Relaxed structures: Bi3Au on amorphous HfO2

The learned potential PET-MAD made the oxide and the electrode by melting and quenching. DFT then relaxed the atoms toward forces of 0.1 eV/Å.

A periodic stack of oxide and electrode (Au10Bi29Hf42O84), relaxed in r2SCAN:
165
Lattice="10.5 0 0 0 10.5 0 0 0 27.3684" pbc="T T T"
Hf 4.364 5.55 0.05
O 9.257 2.894 0.087
Hf 5.795 0.035 0.214
O 1.735 2.17 0.822
Hf 7.421 6.931 0.831
O 7.25 9.066 0.762
O 0.535 7.488 1.114
O 6.12 5.477 1.305
O 9.4 0.554 1.512
O 0.873 4.544 1.494
O 3.793 6.911 1.645
O 3.859 4.412 1.728
O 4.9 9.492 1.725
O 2.13 9.934 1.655
O 6.387 1.046 2.01
Hf 0.105 9.368 1.985
O 8.866 6.279 2.231
Hf 2.338 3.303 2.441
Hf 0.345 6.048 2.682
Hf 3.401 8.701 2.709
O 6.604 7.422 2.774
O 8.891 8.669 2.902
Hf 6.956 9.562 2.862
Hf 5.098 5.793 2.972
Hf 9.393 1.726 3.232
O 3.372 1.758 3.327
O 1.305 7.789 3.417
O 0.799 2.44 3.465
Hf 5.316 1.739 3.576
O 0.156 10.459 3.735
O 8.489 3.352 3.799
O 5.427 3.849 3.81
O 2.047 4.877 3.905
O 8.018 0.497 4.093
O 4.238 7.346 4.125
O 5.392 10.27 4.134
Hf 8.283 7.101 4.175
O 9.777 5.666 4.466
O 2.686 9.701 4.497
Hf 1.656 1.061 4.84
O 6.378 6.014 5.001
O 7.312 8.779 4.976
O 9.965 1.772 5.436
O 9.836 8.155 5.413
Hf 1.384 8.365 5.379
Hf 9.487 3.832 5.526
O 5.829 1.906 5.599
Hf 9.299 10.164 5.573
Hf 6.074 3.979 5.726
O 2.517 2.591 5.804
Hf 2.335 4.548 5.854
Hf 4.641 7.018 6.007
Hf 6.225 10.199 6.01
O 2.587 6.916 6.2
O 0.835 10.154 6.231
O 7.856 4.088 6.548
O 4.417 4.927 6.462
O 0.576 4.476 6.594
O 5.136 8.736 6.789
O 7.937 10.481 6.945
Bi 8.761 7.712 9.506
Bi 4.53 0.518 9.693
Bi 1.404 1.283 9.843
Bi 5.822 6.174 10.056
Bi 8.399 0.792 10.18
Bi 8.352 4.047 10.33
Bi 2.204 7.276 10.347
Au 0.16 9.424 10.493
Bi 4.413 3.453 10.618
Au 6.637 9.085 10.627
Bi 1.351 4.219 10.925
Au 2.643 10.138 11.772
Bi 9.187 6.515 12.181
Bi 4.514 7.939 12.317
Au 5.313 0.308 12.512
Au 6.61 5.306 12.736
Au 1.038 8.026 12.847
Bi 7.612 2.123 12.901
Au 4.985 3.043 13.307
Bi 0.919 0.938 13.767
Bi 2.287 3.704 13.791
Bi 9.844 3.652 14.703
Bi 6.623 6.015 15.451
Bi 3.552 6.704 15.547
Bi 0.388 8.425 15.511
Bi 4.421 9.669 15.658
Bi 7.793 9.202 15.82
Bi 5.377 2.317 15.964
Au 1.847 0.312 16.342
Au 7.875 1.426 16.747
Bi 10.039 5.723 17.15
Bi 10.466 2.172 17.385
Bi 7.057 4.099 17.887
Bi 3.199 2.937 17.973
Bi 2.59 6.471 18.434
Bi 8.711 8.186 18.556
Au 0.92 8.989 18.599
Bi 3.506 10.065 18.619
Bi 5.584 7.081 18.924
O 6.275 1.597 19.967
O 8.884 10.387 20.516
Hf 4.771 2.514 20.85
O 0.61 5.054 20.875
O 6.33 8.953 20.912
O 3.529 4.249 21.132
O 5.416 6.539 21.122
Hf 7.064 0.249 21.171
O 8.138 6.506 21.162
Hf 1.666 3.423 21.308
Hf 0.096 10.374 21.42
O 3.02 1.746 21.459
O 0.318 1.897 21.637
O 2.038 9.73 21.837
O 5.901 3.82 22.036
Hf 9.764 5.899 22.029
O 10.382 8.258 22.186
O 5.286 0.825 22.32
Hf 6.852 7.585 22.257
Hf 4.528 5.416 22.504
O 7.795 1.452 22.716
O 9.22 4.005 22.736
Hf 3.474 0.307 22.877
O 2.775 6.269 22.978
Hf 1.817 8.034 22.973
Hf 7.383 3.319 23.235
O 7.547 9.391 23.23
O 1.541 3.494 23.272
O 10.209 0.18 23.394
O 5.493 6.942 23.732
O 8.49 6.933 23.696
O 3.601 8.905 23.657
Hf 10.38 2.27 23.784
O 0.436 6.174 23.755
O 3.984 4.266 24.162
Hf 9.45 8.759 24.167
Hf 7.142 0.494 24.549
O 3.133 1.285 24.533
Hf 2.013 5.056 24.624
O 1.026 8.638 24.647
O 6.077 2.338 24.659
O 7.602 4.574 24.791
O 8.624 2.147 24.928
O 0 3.947 25.123
Hf 9.328 5.769 25.247
Hf 4.575 8.065 25.303
Hf 4.222 2.721 25.485
O 8.646 10.06 25.502
O 5.714 9.801 25.565
O 0.64 1.558 25.931
O 3.151 6.567 25.858
O 9.616 7.656 25.936
O 2.667 3.88 26.299
O 0.786 5.751 26.36
Hf 7.456 3.468 26.45
O 2.957 9.071 26.496
Hf 1.166 7.782 26.578
O 5.464 3.902 26.726
O 5.655 7.058 26.748
O 7.221 1.292 26.79
Hf 9.385 0.866 26.866
O 8.26 5.416 26.995
Hf 2.214 0.391 27.129
O 4.145 1.193 27.062
Hf 0.68 3.582 27.062
O 0.358 9.79 27.224

A periodic stack of oxide and electrode (Au10Bi29Hf42O84), relaxed in r2SCAN:
165
Lattice="10.5 0 0 0 10.5 0 0 0 27.1424" pbc="T T T"
Hf 5.504 3.445 0.025
O 7.018 9.1 0.073
O 9.607 1.954 0.167
O 9.521 8.088 0.181
Hf 7.862 0.557 0.324
O 4.337 1.714 0.436
Hf 2.576 7.836 0.82
O 3.98 9.424 0.813
O 7.088 2.335 0.894
O 1.703 1.254 1.003
O 1.112 6.163 0.959
O 3.754 4.124 1.151
Hf 5.683 8.749 1.642
O 9.369 10.42 1.573
O 4.203 7.094 1.801
O 6.992 7.122 1.75
O 6.096 4.435 1.903
Hf 10.417 1.829 1.976
Hf 3.096 2.365 1.986
O 9.476 3.791 2.092
O 1.51 8.839 2.125
O 6.685 10.466 2.105
Hf 10.031 8.61 2.208
Hf 0.369 5.167 2.627
Hf 7.529 3.313 2.738
Hf 4.365 5.311 2.685
O 9.435 6.645 2.692
O 1.357 3.247 2.767
O 3.449 0.865 3.391
O 2.384 5.622 3.438
O 0.575 0.649 3.558
O 8.827 1.757 3.551
O 3.868 3.389 3.646
Hf 7.54 6.923 3.719
O 8.519 8.862 3.71
O 5.932 8.468 3.79
O 6.328 2.098 3.889
Hf 7.424 0.206 4.01
O 7.957 4.839 4.082
O 0.485 8.307 4.231
O 5.527 5.807 4.329
Hf 2.038 10.043 4.412
O 3.075 8.23 4.703
O 0.383 5.173 4.802
Hf 4.614 1.656 4.941
Hf 2.372 3.924 4.941
Hf 10.188 1.455 5.312
Hf 1.639 6.842 5.274
O 5.982 0.097 5.401
O 1.547 2.3 5.529
Hf 4.833 8.845 5.476
O 8.481 7.003 5.551
O 8.707 0.055 5.654
Hf 9.697 8.714 5.735
O 3.554 0.004 5.765
Hf 8.723 4.893 5.897
O 4.283 3.33 6.031
O 0.714 10.238 5.966
O 2.937 5.53 6.107
O 9.377 3.081 6.151
Hf 5.129 5.36 6.258
O 5.14 7.345 6.671
O 0.49 7.476 6.692
O 6.969 4.849 6.761
Bi 8.177 8.571 8.757
Bi 1.168 3.627 8.883
Bi 0.967 0.559 9.161
Bi 4.301 4.252 9.251
Au 3.163 1.861 10.292
Au 9.539 6.822 10.344
Bi 6.05 1.658 10.475
Au 9.029 10.429 10.601
Bi 7.241 5.002 10.658
Bi 3.029 8.687 10.826
Bi 6.331 9.006 11.08
Bi 0.227 4.624 11.586
Bi 3.357 5.713 11.637
Au 8.49 2.688 11.864
Bi 0.304 8.541 12.187
Bi 0.464 1.266 12.273
Bi 6.099 6.418 12.99
Bi 3.839 1.467 13.213
Bi 7.012 0.776 13.396
Bi 3.491 8.866 13.847
Bi 4.184 4.402 14.775
Bi 0.653 3.692 15.092
Bi 1.565 6.701 15.333
Bi 9.798 0.097 15.413
Au 5.693 1.924 15.818
Bi 7.914 7.8 15.807
Bi 8.128 4.201 15.894
Au 2.809 2.234 16.066
Au 1.699 10.345 16.679
Au 6.256 9.745 16.854
Au 3.764 6.395 17.056
Au 10.348 8.246 17.148
Bi 8.028 1.456 17.367
Bi 5.043 4.051 17.898
Bi 4.053 0.482 18.014
Bi 1.805 4.404 17.979
Bi 8.981 5.974 18.201
Bi 6.012 7.387 18.436
Bi 2.353 8.26 18.464
O 6.682 0.007 20.438
O 8.675 2.991 20.417
O 1.715 2.628 20.591
O 5.419 2.728 20.886
Hf 3.491 1.966 20.983
O 4.652 8.155 20.961
O 0.361 0.38 21.197
Hf 7.238 1.754 21.185
O 4.97 5.357 21.228
O 2.145 5.944 21.248
O 7.53 6.625 21.286
Hf 8.386 4.846 21.399
O 3.637 0.174 21.63
Hf 0.019 2.332 21.631
O 10.328 4.536 21.598
Hf 5.412 9.79 21.729
O 9.989 7.609 21.801
Hf 3.764 6.755 22.01
Hf 0.394 9.381 22.376
O 8.761 1.419 22.53
Hf 0.682 6.118 22.512
O 7.288 3.64 22.619
Hf 5.255 4.08 22.592
O 1.999 8.022 22.722
O 3.639 2.773 22.831
O 6.197 1.033 22.876
Hf 8.109 7.581 22.91
O 6.435 8.823 23.229
O 8.874 5.716 23.362
O 9.166 9.273 23.42
O 0.821 2.521 23.481
O 3.719 5.173 23.537
O 6.206 5.588 23.919
O 4.249 7.611 23.992
O 1.295 5.157 24.173
Hf 7.58 1.513 24.256
O 0.965 9.908 24.259
Hf 2.509 3.509 24.372
O 9.02 3.002 24.738
Hf 2.452 8.426 24.698
Hf 7.801 4.611 24.839
O 0.442 7.389 24.81
O 7.957 7.89 25.112
O 6.505 2.999 25.206
Hf 4.68 5.948 25.249
Hf 5.878 9.072 25.187
O 3.963 9.84 25.196
O 2.228 1.695 25.443
Hf 9.844 8.99 25.388
O 9.125 0.405 25.538
Hf 0.102 2.042 25.514
O 6.615 0.393 25.654
O 4.069 4.041 25.73
Hf 0.623 5.727 26.094
O 2.746 6.8 26.072
O 0.954 3.77 26.155
O 9.079 5.583 26.214
O 5.539 7.468 26.372
O 6.52 5.216 26.474
O 1.716 9.207 26.567
Hf 3.02 0.392 26.71
Hf 7.673 7.014 26.966

A periodic stack of oxide and electrode (Au10Bi29Hf42O84), relaxed in r2SCAN:
165
Lattice="10.5 0 0 0 10.5 0 0 0 27.2347" pbc="T T T"
O 0.612 0.427 0.131
Hf 2.374 9.886 0.162
O 5.807 0.549 0.336
Hf 0.684 4.18 0.396
Hf 5.877 9.116 0.91
O 9.398 5.689 1.138
O 7.732 2.056 1.205
O 6.761 4.988 1.197
O 9.936 2.985 1.338
O 1.513 5.898 1.377
O 7.062 7.507 1.435
Hf 9.593 0.758 1.485
O 4.071 5.902 1.58
O 4.531 2.551 1.723
O 3.382 0.11 1.824
O 2.181 3.481 1.804
O 1.769 8.737 1.76
Hf 0.117 7.386 2.037
Hf 8.278 3.971 2.137
O 9.568 9.145 2.09
Hf 6.05 1.346 2.301
O 4.813 8.309 2.463
O 6.932 10.016 2.487
O 0.843 1.035 2.626
Hf 5.804 6.433 2.601
Hf 2.834 1.81 3.019
Hf 2.73 5.157 3.085
Hf 3.114 9.014 3.269
O 7.035 2.607 3.546
O 9.028 0.739 3.597
O 1.849 7.333 3.616
O 6.754 5.007 3.685
O 4.721 0.903 3.848
O 9.299 4.381 3.803
O 9.622 7.089 3.756
Hf 8.321 9.133 3.814
O 3.746 3.522 4.127
O 7.127 7.552 4.119
O 4.292 6.142 4.157
O 2.355 10.478 4.372
Hf 0.404 0.61 4.561
O 1.354 5.111 4.6
O 1.501 2.451 4.673
Hf 8.134 5.915 4.947
O 10.277 9.187 5.041
Hf 7.874 1.772 5.181
Hf 5.822 4.06 5.331
Hf 0.76 7.127 5.338
O 7.141 10.367 5.27
O 4.438 8.79 5.367
Hf 10.426 3.88 5.561
Hf 4.985 0.282 5.718
O 9.786 1.871 5.821
O 7.892 3.879 5.836
O 6.013 2.139 6.014
Hf 4.369 6.854 5.985
Hf 2.855 3.151 6.123
O 9.842 5.853 6.115
O 6.331 5.979 6.09
O 2.42 7.092 6.398
O 3.539 1.373 6.55
O 4.21 4.629 6.479
O 1.226 3.693 7.036
Bi 8.944 8.809 8.086
Bi 1.423 9.202 8.943
Bi 5.67 10.375 9.044
Bi 6.158 5.057 9.312
Bi 7.725 2.104 9.742
Bi 8.87 6.241 9.859
Bi 0.495 3.532 10.212
Au 9.732 0.018 10.311
Au 7.504 8.795 10.48
Bi 1.905 6.464 10.59
Au 1.716 1.018 10.677
Bi 4.958 7.496 11.09
Au 3.043 3.135 11.532
Bi 4.28 0.368 11.665
Bi 5.529 4.092 12.114
Bi 1.085 9.07 12.204
Bi 8.159 0.977 12.607
Bi 8.78 7.34 12.865
Bi 0.493 4.554 13.106
Au 6.557 9.31 13.081
Au 3.177 5.426 13.259
Au 5.775 6.6 13.683
Bi 0.729 1.328 14.043
Bi 7.94 3.965 14.344
Bi 3.275 10.133 15.242
Au 7.78 6.669 15.573
Au 5.731 8.632 15.626
Bi 3.148 6.809 15.71
Bi 10.44 7.817 15.89
Bi 2.937 3.214 15.961
Bi 7.082 0.556 16.24
Bi 5.991 3.398 16.739
Au 1.107 5.204 16.754
Bi 10.159 0.314 16.855
Bi 9.484 3.49 17.007
Bi 5.835 6.527 17.583
Bi 2.803 0.833 17.906
Bi 9.13 6.464 18.152
Bi 5.593 9.661 18.348
O 0.74 6.376 20.677
O 3.887 4.127 20.753
O 3.793 7.687 20.787
O 0.611 9.851 20.907
O 1.02 2.737 21.016
O 6.339 5.988 21.123
O 9.151 4.394 21.193
O 6.245 2.454 21.361
Hf 0.604 4.577 21.573
Hf 4.188 5.896 21.627
Hf 0.335 8.019 21.647
O 8.838 8.041 21.586
Hf 0.353 1.055 21.827
Hf 7.32 4.273 21.799
O 6.125 9.621 21.905
O 3.444 0.708 22.064
Hf 4.321 2.717 22.071
Hf 7.024 7.714 22.147
Hf 4.009 9.149 22.121
O 8.932 1.016 22.191
O 2.445 5.387 22.699
Hf 7.006 1.04 22.775
O 2.067 8.642 22.864
O 5.248 4.46 23.024
O 4.931 7.324 23.02
O 7.766 5.633 23.371
O 7.511 3.033 23.526
O 1.187 1.211 23.639
O 0.239 4.345 23.584
O 0 7.176 23.587
O 5.214 1.599 23.688
O 3.108 2.988 23.887
O 7.093 8.196 24.061
O 4.335 9.564 24.186
Hf 3.328 0.904 24.271
Hf 2.106 4.612 24.544
Hf 9.504 5.668 24.599
O 7.333 0.323 24.707
Hf 6.466 4.345 24.676
Hf 1.318 8.281 24.717
O 10.154 9.662 24.824
Hf 5.119 7.868 24.976
O 3.044 6.873 25.082
O 2.084 10.074 25.347
Hf 8.328 9.138 25.415
Hf 0.31 1.183 25.48
O 5.833 6.016 25.75
O 9.13 2.045 25.874
O 8.167 4.728 25.854
O 0.658 5.459 25.9
O 8.986 7.238 25.92
O 1.245 2.933 26.102
O 5.836 3.029 26.154
O 3.445 1.283 26.366
Hf 7.313 1.479 26.389
O 6.595 8.361 26.418
O 3.159 4.671 26.482
O 1.414 8.017 26.77
Hf 7.518 6.324 27.043
O 4.087 8.427 27.035
Hf 4.052 2.962 27.104
O 8.387 10.304 27.134
Hf 2.914 6.649 27.163

A periodic stack of oxide and electrode (Au10Bi29Hf42O84), relaxed in r2SCAN:
165
Lattice="10.5 0 0 0 10.5 0 0 0 27.1465" pbc="T T T"
Hf 5.704 4.434 0.053
O 4.759 0.404 0.229
O 9.079 8.423 0.164
Hf 3.203 7.125 0.286
Hf 3.25 2.014 0.353
O 1.293 1.464 0.682
Hf 7.41 7.236 0.747
O 8.915 2.963 0.999
O 9.175 6.089 1.114
O 1.494 6.458 1.247
O 7.252 10.236 1.165
O 5.551 2.88 1.499
O 4.039 5.684 1.49
O 3.235 8.841 1.451
O 5.661 7.792 1.716
Hf 7.359 1.789 1.771
O 6.821 5.374 1.759
O 0.742 9.566 1.755
O 2.961 3.414 1.882
Hf 5.125 9.821 1.857
Hf 9.261 9.562 2.053
O 3.444 0.912 2.328
Hf 8.943 4.554 2.344
O 8.114 7.968 2.602
Hf 2.12 5.185 2.658
O 0.344 3.918 2.814
O 8.789 0.753 2.991
O 5.931 0.95 3.108
Hf 5.341 6.001 3.067
Hf 2.247 9.974 3.115
O 7.715 3.157 3.182
Hf 4.326 2.647 3.31
O 4.398 9.49 3.794
O 3.463 6.3 3.922
O 1.17 0.918 4.08
O 5.556 4.224 4.133
O 9.796 9.072 4.108
O 8.561 5.43 4.241
O 2.67 3.814 4.35
O 0.937 6.011 4.253
Hf 0.831 2.811 4.457
Hf 7.89 7.79 4.545
O 5.951 7.206 4.594
O 2.161 8.785 4.864
O 7.381 9.641 5.001
Hf 5.573 0.307 5.131
Hf 8.956 0.519 5.056
O 4.265 1.742 5.07
O 9.424 2.537 5.056
Hf 7.369 3.508 5.131
Hf 4.112 8.038 5.365
O 7.142 1.583 5.683
Hf 2.275 5.513 5.689
Hf 0.348 8.5 5.778
Hf 9.748 5.436 6.04
O 9.083 7.386 6.068
O 0.809 4.072 6.154
O 4.873 9.47 6.428
O 10.122 10.184 6.459
O 8.119 4.489 6.636
O 3.669 6.59 6.583
O 0.915 6.721 6.692
Bi 2.833 0.024 9.319
Bi 9.881 5.724 9.339
Bi 5.798 8.303 9.27
Bi 5.75 1.356 9.704
Bi 5.547 4.834 9.824
Au 3.54 6.864 10.074
Bi 8.49 10.302 10.054
Bi 2.138 4.419 10.167
Bi 1.067 8.038 10.554
Bi 0.459 1.571 10.681
Au 7.575 6.557 10.809
Bi 9.024 4.146 11.795
Au 7.094 1.306 12.194
Bi 3.298 0.126 12.308
Bi 4.743 3.106 12.35
Bi 5.429 8.287 12.291
Au 8.173 8.936 12.542
Bi 1.217 5.277 12.996
Bi 0.285 9.919 13.149
Au 8.951 1.682 14.23
Bi 4.846 5.886 14.302
Bi 8.039 6.488 14.287
Bi 1.217 2.534 14.37
Au 6.743 3.5 14.352
Bi 6.438 0.172 14.89
Bi 0.538 7.346 15.774
Au 8.531 8.956 15.762
Au 9.692 3.683 16.032
Bi 3.123 9.974 16.209
Au 6.191 7.332 16.398
Au 0.385 9.994 17.027
Bi 1.931 3.812 17.135
Bi 7.179 4.616 17.062
Bi 3.492 7.107 17.163
Bi 8.599 1.071 17.291
Bi 5.417 1.028 17.839
Bi 9.987 5.611 18.06
Bi 7.026 8.989 18.411
Bi 2.072 1.111 18.61
O 8.925 1.3 19.737
O 0.136 8.734 20.312
Hf 10.339 0.106 20.633
O 7.882 4.135 20.697
O 5.858 2.2 21.141
Hf 7.868 2.272 21.155
O 1.461 5.847 21.166
O 3.584 7.966 21.233
O 3.031 3.963 21.277
O 5.54 5.697 21.36
O 6.205 9.472 21.358
Hf 10.489 7.169 21.549
Hf 3.64 6.018 21.563
O 8.412 7.413 21.555
O 3.357 0.695 21.787
O 8.788 10.376 21.885
O 9.994 2.564 22.037
Hf 7.438 5.563 22.01
Hf 4.204 2.54 22.104
Hf 0.992 4.006 22.111
Hf 4.391 9.502 22.103
O 9.705 5.32 22.401
O 0.751 0.372 22.46
Hf 7.504 8.88 22.689
O 7.621 1.768 23.195
O 0.725 7.87 23.178
O 2.317 2.722 23.377
O 6.902 6.995 23.515
Hf 9.553 1.027 23.554
O 3.477 6.274 23.566
O 4.792 3.747 23.668
O 7.556 4.377 23.692
Hf 2.243 0.764 23.793
O 5.617 9.062 23.844
O 3.055 9.372 23.772
O 1.061 4.707 23.948
O 4.555 1.176 23.976
O 8.583 9.785 24.336
Hf 9.467 4.776 24.44
Hf 2.18 7.641 24.432
Hf 6.355 2.653 24.515
O 9.525 2.657 24.906
O 0.52 0.599 25.005
Hf 3.004 4.33 24.966
O 9.514 6.632 25.101
Hf 5.681 7.096 25.061
Hf 4.765 10.225 25.412
O 6.593 0.789 25.581
O 3.992 8.191 25.816
O 2.803 0.426 25.906
O 2.041 6.091 25.877
O 4.452 5.642 25.994
O 4.379 3.139 26.201
O 1.918 3.173 26.211
O 7.005 3.405 26.213
O 1.293 8.328 26.247
Hf 7.966 9.981 26.209
O 6.53 8.552 26.3
O 10.248 4.616 26.444
O 6.835 6.053 26.381
Hf 10.418 2.655 26.711
Hf 0.005 6.614 26.791
Hf 0.996 10.243 26.838
O 9.534 0.465 27.135

A periodic stack of oxide and electrode (Au10Bi29Hf42O84), relaxed in r2SCAN:
165
Lattice="10.5 0 0 0 10.5 0 0 0 27.6908" pbc="T T T"
Hf 6.299 4.641 0.085
Hf 1.481 2.069 0.272
O 8.177 5.894 0.571
Hf 0.22 9.259 0.627
Hf 8.128 1.81 0.747
O 10.015 2.726 0.791
O 6.155 2.731 1.097
O 1.573 0.251 1.189
O 9.339 0.069 1.337
O 0.209 5.317 1.396
O 1.801 8.33 1.61
O 7.187 7.983 1.705
O 2.689 5.979 1.791
O 4.303 10.237 1.805
O 7.01 0.357 1.937
O 6 5.331 2
O 9.892 8.049 2.086
O 1.651 2.934 2.186
O 8.188 3.75 2.298
Hf 7.815 6.115 2.623
Hf 10.195 3.794 2.705
Hf 1.081 6.71 2.711
Hf 8.344 9.342 2.786
Hf 2.576 9.783 2.823
Hf 6.004 3.554 3.045
O 4.377 2.071 3.123
Hf 5.588 0.462 3.337
O 9.689 5.69 3.622
O 1.788 0.837 3.888
Hf 2.679 2.911 3.855
O 1.496 4.737 4.057
O 8.089 7.534 4.052
O 4.385 4.229 4.232
O 1.744 8.261 4.156
O 6.75 2.078 4.259
O 9.704 2.657 4.292
O 4.172 9.761 4.288
O 9.414 10.183 4.34
O 6.814 9.699 4.414
O 7.147 4.876 4.45
Hf 0.205 1.09 5.177
Hf 8.967 6.429 5.511
Hf 7.96 3.12 5.649
O 1.603 2.686 5.664
O 5.58 6.897 5.829
Hf 5.054 5.011 5.92
Hf 5.04 8.774 5.854
O 0.496 6.609 5.972
Hf 8.086 9.902 6.04
Hf 1.252 4.669 6.084
Hf 1.47 8.419 6.146
O 9.379 4.533 6.265
O 8.754 1.333 6.39
O 3.123 5.051 6.544
O 0.683 10.154 6.473
O 8.832 8.14 6.553
O 6.356 3.73 6.709
O 3.298 8.546 6.755
O 6.315 9.755 6.958
Bi 0.966 4.059 9.249
Bi 0.366 8.156 9.44
Bi 5.262 1.909 9.609
Bi 8.008 6.82 9.636
Bi 4.08 9.539 10.079
Bi 9.336 0.402 10.196
Bi 8.715 3.748 10.446
Bi 4.641 6.003 10.665
Au 1.487 10.308 10.94
Bi 2.554 2.417 11.223
Bi 1.542 6.162 11.347
Au 6.209 8.329 11.418
Au 5.295 3.523 11.905
Au 5.611 0.551 12.118
Au 10.408 1.59 12.62
Bi 8.243 6.555 12.666
Bi 8.293 9.901 12.887
Au 9.976 4.345 12.984
Au 5.598 5.811 13.505
Bi 2.984 9.795 13.508
Bi 7.279 2.477 13.619
Bi 5.755 8.686 14.557
Bi 3.23 3.349 14.72
Bi 3.021 6.607 14.65
Au 5.012 1.092 14.871
Bi 0.128 2.681 15.243
Bi 10.399 6.133 15.355
Bi 0.044 9.529 15.658
Au 2.346 0.787 15.816
Bi 6.998 5.786 16.083
Bi 6.86 2.334 16.855
Au 7.395 8.332 17.04
Bi 5.295 10.148 17.469
Bi 2.978 6.758 17.75
Bi 2.887 2.982 17.844
Bi 8.802 0.04 17.87
Bi 0.519 4.912 18.084
Bi 2.109 9.876 18.172
Bi 5.503 4.747 18.488
O 7.384 5.968 20.346
O 2.79 2.756 21.064
O 0.606 7.036 21.202
Hf 7.318 7.693 21.271
O 5.38 8.012 21.361
O 8.948 8.958 21.445
O 0.144 0.41 21.595
O 7.716 2.354 21.563
O 9.604 4.545 21.554
O 2.406 9.413 21.641
O 4.219 0.645 21.745
Hf 2.123 0.981 21.655
Hf 7.67 4.447 21.723
O 5.498 3.778 21.809
O 6.71 10.405 21.849
Hf 0.44 8.819 21.932
Hf 0.706 5.373 22.249
O 2.851 5.676 22.317
Hf 8.616 0.482 22.393
Hf 5.887 1.736 22.352
Hf 3.58 3.799 22.538
Hf 4.433 9.282 22.451
O 7.569 6.595 22.853
O 1.396 3.553 23.04
O 1.973 0.947 23.658
O 7.731 4.28 23.749
O 9.506 1.869 23.802
O 4.457 2.396 23.79
O 0.551 8.866 23.942
O 7.048 1.439 23.988
O 0.812 6.273 24.046
O 8.586 9.851 24.029
O 3.211 8.471 24.081
O 5.014 6.619 24.21
O 5.383 9.696 24.225
Hf 2.944 6.342 24.267
Hf 0.668 2.468 24.52
O 3.266 4.415 24.715
Hf 6.92 6.001 24.671
Hf 1.964 9.945 25.095
Hf 8.045 2.851 25.177
O 7.011 8.075 25.276
Hf 7.128 10.255 25.255
O 9.918 3.672 25.532
Hf 10.262 7.568 25.461
O 6.18 4.077 25.618
Hf 4.863 8.187 25.643
Hf 4.444 3.029 25.762
O 8.709 6.189 25.782
O 1.091 1.152 26.094
O 5.655 1.396 26.18
O 3.274 6.906 26.245
O 3.582 9.768 26.361
O 8.187 1.108 26.532
O 1.031 8.88 26.456
O 0.642 6.345 26.764
O 5.981 6.463 26.773
O 9.163 8.624 26.942
O 1.468 3.928 27.11
O 6.059 9.349 27.078
O 8.013 3.601 27.165
O 3.413 1.932 27.29
Hf 9.845 4.803 27.257
O 4.27 4.432 27.387
Hf 7.478 7.69 27.414
Hf 4.678 0.362 27.585
Hf 2.573 5.552 27.601
